Relaxed structures from a DFT study of the aqueous oxidation of the Si-H bond of Si(SiH3)2(OH)-H (a cluster model of silicon) by peracetic acid; 3 further explicit waters

They can include metastable forms and fragments. Learned potentials proposed many of the starting structures.

The reactants' complex (2 C, 18 H, 7 O and 3 Si atoms, singlet), relaxed in B3LYP-D4 in a continuum of water:
30
pbc="F F F"
O -1.056 -0.013 0.679
Si -0.936 1.602 1.067
Si 1.017 2.076 2.292
Si -1.02 2.853 -0.922
H -2.1 2.011 1.908
O -1.032 -0.837 -3.196
O 0.04 -0.191 -2.505
C 0.746 -1.021 -1.706
C 1.898 -0.304 -1.076
O 0.463 -2.193 -1.554
O 0.044 -1.747 2.332
O 1.425 -3.46 0.722
O -2.748 -0.9 -1.234
H -2.174 -0.59 -0.487
H 1.06 3.536 2.577
H 1.037 1.347 3.589
H 2.239 1.71 1.529
H -1.315 4.27 -0.574
H 0.273 2.815 -1.652
H -2.093 2.359 -1.825
H 1.185 -3.06 -0.144
H 1.837 0.781 -1.218
H 1.919 -0.549 -0.006
H 2.824 -0.684 -1.536
H -0.599 -2.269 2.836
H 0.562 -2.406 1.801
H -0.671 -0.695 1.307
H 2.386 -3.349 0.793
H -3.45 -0.237 -1.31
H -1.761 -0.854 -2.486

The products' complex (2 C, 18 H, 7 O and 3 Si atoms, singlet), relaxed in B3LYP-D4 in a continuum of water:
30
pbc="F F F"
O 0.379 0.281 -1.576
Si 1.201 -1.063 -1.03
Si 2.193 -2.074 -2.905
Si -0.305 -2.456 0.14
H 2.228 -0.28 0.861
O 2.455 -0.633 -0.044
O -2.052 0.581 -0.489
C -2.508 0.638 0.654
C -3.785 -0.036 1.059
O -1.905 1.274 1.637
O 1.418 2.79 -1.192
O 1.753 0.389 2.334
O 0.37 2.519 1.274
H -1.044 1.728 1.362
H 2.996 -3.259 -2.502
H 1.147 -2.523 -3.862
H 3.091 -1.116 -3.608
H -1.488 -2.805 -0.692
H 0.379 -3.719 0.527
H -0.786 -1.794 1.384
H 1.15 1.878 -1.457
H -3.524 -0.929 1.651
H -4.354 -0.345 0.175
H -4.385 0.625 1.7
H 0.361 3.369 1.741
H 2.387 2.776 -1.178
H 1.097 -0.181 2.764
H 1.247 1.184 2.04
H 0.773 2.696 0.379
H -0.49 0.486 -1.147

An intermediate (2 C, 18 H, 7 O and 3 Si atoms, singlet), relaxed in B3LYP-D4 in a continuum of water:
30
pbc="F F F"
O -0.46 1.266 2.165
Si -0.9 0.34 0.651
Si -2.9 1.54 0.312
Si -1.009 -1.706 1.837
H 0.327 0.887 0.013
O -1.162 -0.773 -0.867
O -1.224 0.032 -2.076
C -0.146 -0.081 -2.855
C -0.278 0.747 -4.099
O 0.819 -0.782 -2.59
O 1.97 0.742 2.902
O 3.142 -0.192 0.948
O 1.82 -1.93 -0.323
H 2.598 0.201 1.806
H -3.615 1.743 1.607
H -2.641 2.909 -0.227
H -3.867 0.889 -0.617
H -2.062 -1.584 2.891
H 0.266 -1.959 2.567
H -1.325 -2.938 1.062
H 1.337 -1.526 -1.086
H 0.593 1.416 -4.165
H -0.255 0.072 -4.968
H -1.205 1.333 -4.109
H 1.002 0.953 2.669
H 1.938 0.085 3.615
H 3.326 0.548 0.344
H 2.435 -2.568 -0.717
H -1.103 1.232 2.89
H 2.577 -0.896 0.42

An intermediate (2 C, 18 H, 7 O and 3 Si atoms, singlet), relaxed in B3LYP-D4 in a continuum of water:
30
pbc="F F F"
O -0.588 1.356 2.44
Si -0.958 0.132 0.373
Si -2.856 1.509 0.394
Si -0.923 -1.705 1.833
H 0.314 0.843 0.124
O -1.114 -0.831 -1.098
O -1.183 0.048 -2.248
C -0.102 -0.056 -3.049
C -0.25 0.823 -4.253
O 0.844 -0.779 -2.808
O 2.004 0.996 3.032
O 3.145 -0.408 0.997
O 1.668 -2.165 -0.502
H 2.397 0.456 2.298
H -3.557 1.396 1.7
H -2.482 2.933 0.188
H -3.813 1.121 -0.677
H -1.985 -1.516 2.857
H 0.384 -1.798 2.528
H -1.186 -2.984 1.125
H 2.279 -2.806 -0.895
H -1.131 1.472 -4.185
H 0.664 1.426 -4.359
H -0.337 0.174 -5.139
H 0.36 1.229 2.724
H 2.141 0.469 3.834
H 3.539 0.21 0.362
H 1.261 -1.706 -1.269
H -1.128 1.18 3.226
H 2.593 -1.02 0.448
